Relaxed point defects in SrY2Se4 (Pnma)

Each is one defect in a periodic cell, named by the atoms that it adds and removes. Nearby atoms may have rearranged, and its site needn't be the most stable one. Unless it was free, the lattice is the bulk crystal's, which may come from another functional.

Y in place of one Se atom (Se47Sr12Y25, charge +2, atomic moments summing to 0.5 μB), loosely relaxed in r2SCAN+rVV10:
84
Lattice="0 -12.381 0 -12.5242 0 0 0 0 -14.9015" pbc="T T T"
Se -10.903 -9.247 -14.488
Se -10.906 -5.143 -14.461
Se -10.901 -1.004 -14.468
Y -4.79 -11.26 -13.775
Se -7.178 -9.492 -13.657
Se -7.382 -5.181 -13.729
Se -7.21 -0.869 -13.671
Y -1.027 -9.209 -13.362
Y -1.04 -5.137 -13.406
Y -1.025 -1.035 -13.383
Y -5.438 -7.248 -13.228
Y -5.447 -3.185 -13.249
Sr -9.688 -11.273 -12.584
Sr -9.474 -7.214 -12.469
Sr -9.524 -3.09 -12.507
Se -3.681 -5.162 -12.254
Se -3.643 -9.271 -12.164
Se -3.677 -1.02 -12.175
Se -0.27 -11.322 -11.66
Se -0.284 -3.079 -11.657
Se -0.263 -7.171 -11.649
Y -6.217 -0.152 -11.117
Se -6.592 -7.258 -10.668
Se -6.659 -2.969 -10.669
Se -9.896 -0.959 -10.152
Se -9.898 -9.288 -10.104
Se -9.904 -5.114 -10.083
Sr -3.193 -7.181 -9.852
Sr -3.138 -3.095 -9.862
Sr -2.905 -11.25 -9.798
Y -11.611 -7.178 -9.068
Y -11.657 -3.083 -9.082
Y -11.611 -11.309 -9.042
Y -7.321 -9.287 -8.9
Y -7.283 -5.157 -8.943
Se -1.018 -9.221 -8.596
Se -1.057 -5.138 -8.618
Se -1.062 -1.011 -8.602
Y -7.619 -1.169 -8.533
Se -4.808 -0.899 -8.164
Se -4.636 -9.3 -7.948
Se -4.621 -5.126 -7.921
Se -7.928 -7.238 -7.064
Se -8.007 -11.296 -6.962
Se -7.964 -3.28 -6.878
Se -11.405 -3.068 -6.26
Se -11.417 -11.329 -6.225
Se -11.404 -7.209 -6.243
Y -5.289 -11.317 -6.007
Y -5.253 -7.213 -5.998
Y -5.231 -3.11 -6.001
Y -0.828 -9.265 -5.794
Y -0.82 -5.138 -5.816
Y -0.811 -1.008 -5.803
Se -2.635 -11.343 -4.943
Sr -9.314 -9.264 -4.937
Se -2.612 -7.195 -4.903
Sr -9.355 -5.195 -4.909
Se -2.61 -3.068 -4.917
Sr -9.357 -1.032 -4.875
Se -6.051 -9.244 -4.28
Se -6.053 -1.054 -4.322
Se -5.927 -5.144 -4.229
Se -12.312 -9.272 -3.173
Se -12.279 -5.128 -3.2
Se -12.302 -1.013 -3.172
Se -8.93 -11.344 -2.502
Sr -3.045 -9.238 -2.522
Se -8.884 -7.211 -2.523
Sr -3.042 -5.143 -2.452
Se -8.88 -3.098 -2.522
Sr -3.023 -1.039 -2.518
Y -7.092 -1.028 -1.65
Se -5.173 -11.347 -1.582
Y -7.123 -9.278 -1.611
Y -7.068 -5.16 -1.644
Y -11.59 -11.324 -1.459
Y -11.556 -7.183 -1.461
Y -11.544 -3.09 -1.447
Se -5.158 -7.245 -1.146
Se -5.156 -3.061 -1.148
Se -1.686 -7.2 -0.392
Se -1.686 -3.06 -0.387
Se -1.858 -11.317 -0.289

Y in place of one Se atom (Se47Sr12Y25, charge +4, atomic moments summing to 0.7 μB), loosely relaxed in r2SCAN+rVV10:
84
Lattice="0 -12.381 0 -12.5242 0 0 0 0 -14.9015" pbc="T T T"
Se -10.912 -9.238 -14.494
Se -10.903 -5.139 -14.463
Se -10.888 -1.01 -14.488
Y -4.763 -11.27 -13.874
Se -7.357 -5.165 -13.718
Se -7.137 -0.837 -13.672
Se -7.13 -9.553 -13.63
Y -1.024 -9.209 -13.353
Y -1.027 -5.142 -13.398
Y -0.976 -1.033 -13.38
Y -5.379 -3.226 -13.341
Y -5.424 -7.257 -13.219
Sr -9.726 -11.273 -12.64
Sr -9.492 -7.198 -12.482
Sr -9.537 -3.092 -12.521
Se -3.674 -9.324 -12.154
Se -3.675 -5.158 -12.234
Se -3.684 -0.988 -12.176
Se -0.244 -11.321 -11.651
Se -0.261 -7.177 -11.636
Se -0.275 -3.069 -11.649
Y -6.197 -0.329 -11.075
Se -6.605 -7.261 -10.661
Se -6.66 -3.002 -10.693
Se -9.805 -0.922 -10.177
Se -9.85 -9.296 -10.13
Se -9.885 -5.104 -10.083
Sr -2.832 -11.248 -9.799
Sr -3.161 -7.181 -9.844
Sr -3.098 -3.093 -9.841
Y -11.595 -7.171 -9.063
Y -11.641 -3.088 -9.077
Y -11.566 -11.3 -9.029
Y -7.274 -5.172 -8.927
Y -7.407 -9.076 -8.742
Se -0.988 -9.22 -8.6
Se -1.037 -5.13 -8.624
Se -1.028 -1.006 -8.608
Y -7.665 -1.247 -8.427
Se -4.877 -0.802 -8.323
Se -4.688 -9.288 -8
Se -4.615 -5.109 -7.912
Se -8.025 -11.272 -7.065
Se -7.952 -7.137 -6.968
Se -7.97 -3.343 -6.831
Se -11.405 -3.06 -6.259
Se -11.41 -11.333 -6.214
Se -11.408 -7.208 -6.238
Y -5.301 -11.293 -6.037
Y -5.21 -7.215 -5.982
Y -5.239 -3.172 -5.929
Y -0.826 -9.269 -5.801
Y -0.826 -5.135 -5.824
Y -0.816 -1.003 -5.808
Se -2.658 -11.344 -4.982
Sr -9.356 -9.266 -4.899
Se -2.601 -7.2 -4.905
Se -2.616 -3.062 -4.926
Sr -9.432 -5.187 -4.842
Sr -9.428 -1.032 -4.822
Se -6.111 -1.033 -4.386
Se -6.086 -9.248 -4.304
Se -5.927 -5.182 -4.203
Se -12.321 -9.27 -3.176
Se -12.305 -5.127 -3.199
Se -12.312 -1.009 -3.17
Se -8.935 -11.344 -2.487
Sr -3.023 -9.233 -2.535
Se -8.902 -7.221 -2.5
Se -8.894 -3.101 -2.498
Sr -2.987 -1.039 -2.528
Sr -3.03 -5.152 -2.446
Y -7.097 -1.039 -1.711
Se -5.16 -11.35 -1.638
Y -7.128 -9.274 -1.618
Y -7.089 -5.179 -1.634
Y -11.6 -11.314 -1.466
Y -11.581 -7.18 -1.456
Y -11.569 -3.096 -1.448
Se -5.164 -3.06 -1.208
Se -5.167 -7.261 -1.134
Se -1.705 -7.205 -0.369
Se -1.707 -3.052 -0.356
Se -1.872 -11.321 -0.278

Y in place of one Sr atom (Se48Sr11Y25, charge +1), relaxed in r2SCAN+rVV10:
84
Lattice="0 -12.381 0 -12.5242 0 0 0 0 -14.9015" pbc="T T T"
Se -10.891 -5.161 -14.457
Se -10.847 -9.358 -14.387
Se -10.847 -0.963 -14.385
Se -7.456 -9.342 -13.713
Se -7.386 -5.158 -13.738
Se -7.459 -0.973 -13.713
Y -1.041 -9.288 -13.427
Y -1.046 -5.159 -13.436
Y -1.042 -1.029 -13.428
Y -5.459 -11.348 -13.253
Y -5.473 -7.231 -13.234
Y -5.474 -3.084 -13.233
Sr -9.504 -7.207 -12.463
Sr -9.505 -3.118 -12.46
Y -9.509 -11.355 -12.429
Se -3.686 -9.308 -12.287
Se -3.698 -5.158 -12.328
Se -3.687 -1.009 -12.286
Se -0.158 -11.348 -11.734
Se -0.326 -7.22 -11.686
Se -0.328 -3.095 -11.688
Se -6.797 -11.35 -10.762
Se -6.597 -7.224 -10.669
Se -6.598 -3.094 -10.668
Se -9.933 -9.341 -10.175
Se -9.932 -0.978 -10.176
Se -9.943 -5.161 -10.039
Sr -3.208 -11.349 -9.872
Sr -3.24 -7.22 -9.903
Sr -3.24 -3.1 -9.902
Y -11.695 -11.35 -9.087
Y -11.713 -7.223 -9.11
Y -11.714 -3.095 -9.113
Y -7.314 -9.285 -8.928
Y -7.296 -5.16 -8.914
Y -7.314 -1.032 -8.927
Se -1.104 -9.298 -8.625
Se -1.106 -5.159 -8.621
Se -1.104 -1.02 -8.624
Se -4.642 -9.301 -7.923
Se -4.623 -5.16 -7.894
Se -4.642 -1.018 -7.924
Se -7.915 -11.349 -7.03
Se -7.91 -7.231 -7.023
Se -7.908 -3.086 -7.023
Se -11.39 -11.351 -6.28
Se -11.392 -7.228 -6.298
Se -11.392 -3.091 -6.299
Y -5.237 -11.35 -5.989
Y -5.227 -7.227 -5.987
Y -5.226 -3.091 -5.988
Y -0.795 -9.286 -5.802
Y -0.794 -5.159 -5.804
Y -0.796 -1.032 -5.801
Sr -9.277 -9.286 -4.988
Sr -9.281 -5.158 -4.991
Sr -9.276 -1.032 -4.988
Se -2.581 -11.348 -4.882
Se -2.577 -7.224 -4.873
Se -2.577 -3.094 -4.873
Se -5.951 -9.288 -4.237
Se -5.941 -5.158 -4.237
Se -5.949 -1.031 -4.237
Se -12.198 -9.284 -3.2
Se -12.188 -5.161 -3.2
Se -12.197 -1.041 -3.2
Se -8.846 -11.348 -2.583
Se -8.836 -7.225 -2.571
Se -8.836 -3.094 -2.57
Sr -3.021 -9.289 -2.458
Sr -3.015 -5.158 -2.454
Sr -3.02 -1.025 -2.459
Y -7.073 -9.295 -1.643
Y -7.056 -5.16 -1.642
Y -7.074 -1.023 -1.643
Y -11.488 -11.351 -1.463
Y -11.472 -7.227 -1.456
Y -11.472 -3.094 -1.455
Se -5.143 -11.35 -1.152
Se -5.143 -7.241 -1.137
Se -5.144 -3.077 -1.136
Se -1.638 -11.349 -0.431
Se -1.62 -7.238 -0.437
Se -1.62 -3.079 -0.437

Sr in place of one Y atom (Se96Sr25Y47, charge -1), relaxed in r2SCAN+rVV10:
168
Lattice="-12.5242 -12.381 0 12.5242 -12.381 0 0 -12.381 14.9015" pbc="T T T"
Se 1.642 -21.662 0.415
Se 1.637 -17.54 0.428
Se -10.883 -13.418 0.416
Se 1.637 -13.41 0.437
Se 1.637 -9.289 0.437
Se 1.637 -5.159 0.428
Se -7.382 -17.547 1.146
Se 5.143 -17.532 1.146
Se 5.135 -13.408 1.15
Se -7.386 -13.418 1.151
Se -7.386 -9.281 1.151
Se 5.136 -9.29 1.15
Y -1.037 -17.542 1.449
Y -1.037 -5.157 1.45
Y -1.031 -21.687 1.454
Y -1.037 -13.415 1.453
Y 11.493 -13.393 1.454
Y -1.037 -9.283 1.453
Y -5.453 -19.61 1.628
Y -5.449 -15.48 1.627
Y 7.071 -15.469 1.628
Y -5.463 -11.349 1.631
Y 7.075 -11.35 1.646
Y -5.449 -7.219 1.627
Sr 3.031 -19.572 2.413
Sr -9.493 -15.508 2.413
Sr 3.02 -15.47 2.443
Sr 3.02 -11.349 2.445
Sr 3.02 -7.229 2.444
Sr 2.99 -23.731 2.459
Se -3.68 -21.665 2.574
Se -3.68 -17.549 2.562
Se 8.844 -17.531 2.562
Se -3.683 -13.412 2.565
Se 8.844 -13.414 2.574
Se -3.683 -9.287 2.565
Se -0.325 -23.731 3.175
Se -0.327 -19.601 3.191
Se -0.32 -15.475 3.201
Se -0.325 -11.349 3.2
Se -0.32 -7.224 3.201
Se -0.327 -3.098 3.191
Se -6.581 -19.609 4.219
Se 5.995 -19.573 4.225
Se -6.529 -15.508 4.225
Se 5.942 -15.472 4.219
Se -6.574 -11.349 4.222
Se 5.935 -11.349 4.222
Se 2.662 -25.938 4.755
Se 2.662 -21.523 4.755
Se -9.939 -17.566 4.852
Se 2.584 -17.514 4.851
Se 2.575 -13.407 4.853
Se 2.575 -9.292 4.853
Sr -3.144 -23.731 4.997
Sr -3.24 -19.602 4.996
Sr 9.278 -19.598 4.978
Sr -3.246 -15.481 4.978
Sr 9.285 -15.478 4.996
Sr -3.251 -11.35 4.979
Y 0.803 -27.855 5.781
Y 0.802 -19.606 5.781
Y 0.804 -15.473 5.794
Y 0.798 -11.349 5.791
Y 0.804 -7.226 5.793
Sr 0.971 -23.73 5.898
Y 5.221 -21.644 5.943
Y -7.302 -13.437 5.942
Y -7.303 -21.67 5.97
Y -7.297 -17.548 5.973
Y 5.226 -17.532 5.973
Y 5.222 -13.41 5.971
Se -1.168 -25.884 6.317
Se -1.168 -21.577 6.317
Se 11.398 -17.56 6.273
Se -1.126 -17.52 6.273
Se -1.135 -13.409 6.27
Se -1.135 -9.29 6.27
Se -4.642 -25.786 6.996
Se -4.642 -21.675 6.995
Se 7.895 -21.668 6.993
Se -4.622 -17.545 7
Se 7.902 -17.535 7
Se -4.629 -13.412 6.993
Se 4.584 -23.731 7.835
Se -7.903 -19.606 7.884
Se 4.625 -19.599 7.879
Se -7.899 -15.481 7.88
Se 4.622 -15.474 7.884
Se 4.609 -11.349 7.883
Se 1.134 -27.861 8.607
Se -11.401 -19.606 8.605
Se 1.134 -19.6 8.606
Se 1.123 -15.474 8.605
Se 1.122 -11.349 8.604
Y -5.238 -23.73 8.903
Se 1.107 -23.73 8.852
Y 7.268 -23.73 8.889
Y -5.227 -19.607 8.902
Y 7.292 -19.603 8.898
Y -5.231 -15.477 8.898
Y 7.297 -15.473 8.903
Y -0.807 -29.915 9.079
Y -0.807 -25.793 9.093
Y -0.808 -21.668 9.093
Y -0.807 -17.545 9.079
Y -0.814 -13.412 9.078
Y -0.814 -9.287 9.079
Sr 3.237 -25.792 9.906
Sr -9.283 -21.662 9.895
Sr 3.237 -21.669 9.906
Sr -9.282 -17.541 9.893
Sr 3.242 -17.539 9.892
Sr 3.241 -13.418 9.895
Se -2.586 -27.863 10.032
Se -2.599 -23.73 10.025
Se -2.587 -19.598 10.032
Se 9.939 -19.603 10.018
Se -2.585 -15.476 10.018
Se -2.599 -11.349 10.004
Se 6.571 -25.793 10.647
Se 6.57 -21.668 10.647
Se -5.952 -25.797 10.652
Se -5.952 -21.663 10.652
Se -5.945 -17.538 10.652
Se 6.579 -17.542 10.652
Se 0.316 -34.049 11.667
Se 0.319 -29.918 11.67
Se 0.279 -25.817 11.715
Se 0.278 -21.643 11.715
Se 0.319 -17.542 11.671
Se 0.316 -13.411 11.667
Se 3.676 -27.857 12.312
Se -8.849 -23.73 12.301
Se 3.676 -23.731 12.326
Se -8.84 -19.599 12.309
Se 3.676 -19.604 12.312
Se 3.684 -15.481 12.309
Sr -3.013 -29.921 12.432
Sr -3.02 -25.794 12.433
Sr -3.02 -21.667 12.434
Sr 9.507 -21.67 12.427
Sr -3.013 -17.54 12.432
Sr -3.016 -13.41 12.427
Y 5.459 -29.914 13.24
Y -7.072 -25.791 13.243
Y 5.458 -25.796 13.246
Y -7.071 -21.67 13.243
Y 5.458 -21.665 13.246
Y 5.459 -17.547 13.24
Y 1.03 -31.984 13.417
Y 1.028 -27.863 13.435
Y -11.494 -23.731 13.422
Y 1.019 -23.73 13.423
Y 1.028 -19.598 13.435
Y 1.03 -15.476 13.417
Se -5.139 -27.858 13.716
Se 7.395 -27.854 13.717
Se -5.138 -23.731 13.723
Se 7.386 -23.73 13.729
Se -5.139 -19.603 13.716
Se 7.394 -19.607 13.718
Se -1.638 -31.985 14.438
Se 10.88 -23.73 14.418
Se -1.638 -15.475 14.438
Se -1.649 -27.859 14.452
Se -1.649 -23.73 14.454
Se -1.649 -19.601 14.452
